Relaxed structures from a DFT study of the gas-phase oxidative addition Rh(C2H4)Cp + NH3 → RhH(C2H4)(NH2)Cp

They can include metastable forms and fragments. Learned potentials proposed many of the starting structures.

A free molecule (7 C, 12 H, 1 N and 1 Rh atoms, singlet), relaxed in ωB97X-D3(BJ):
21
pbc="F F F"
Rh -0.21 -0.173 -0.243
C 0.475 -1.871 0.867
H -0.365 -2.248 1.455
H 1.378 -1.589 1.416
C 0.547 -2.166 -0.498
H -0.234 -2.784 -0.946
H 1.503 -2.138 -1.028
C 0.794 1.557 -1.2
H 1.092 1.545 -2.248
C 1.595 1.164 -0.099
H 2.623 0.806 -0.152
C 0.833 1.368 1.107
H 1.179 1.18 2.122
C -0.441 1.853 0.738
H -1.26 2.082 1.419
C -0.495 1.944 -0.693
H -1.331 2.323 -1.279
H -0.655 -0.699 -1.611
N -2.03 -0.977 0.197
H -2.716 -0.573 -0.435
H -2.282 -0.601 1.11

The reactants' complex (7 C, 12 H, 1 N and 1 Rh atoms, singlet), relaxed in ωB97X-D3(BJ):
21
pbc="F F F"
Rh 0.039 -0.098 -0.105
C -1.237 0.09 -1.719
H -0.791 -0.138 -2.698
H -1.793 1.035 -1.72
C -1.665 -0.983 -0.869
H -1.538 -2.022 -1.204
H -2.544 -0.848 -0.229
C 0.423 1.969 0.704
H 0.407 2.865 0.084
C 1.55 1.186 1.016
H 2.575 1.381 0.699
C 1.126 0.104 1.886
H 1.782 -0.647 2.328
C -0.259 0.229 2.108
H -0.876 -0.415 2.733
C -0.724 1.33 1.302
H -1.747 1.707 1.272
N 1.177 -1.506 -1.247
H 1.036 -1.348 -2.24
H 2.171 -1.436 -1.062
H 0.886 -2.455 -1.037
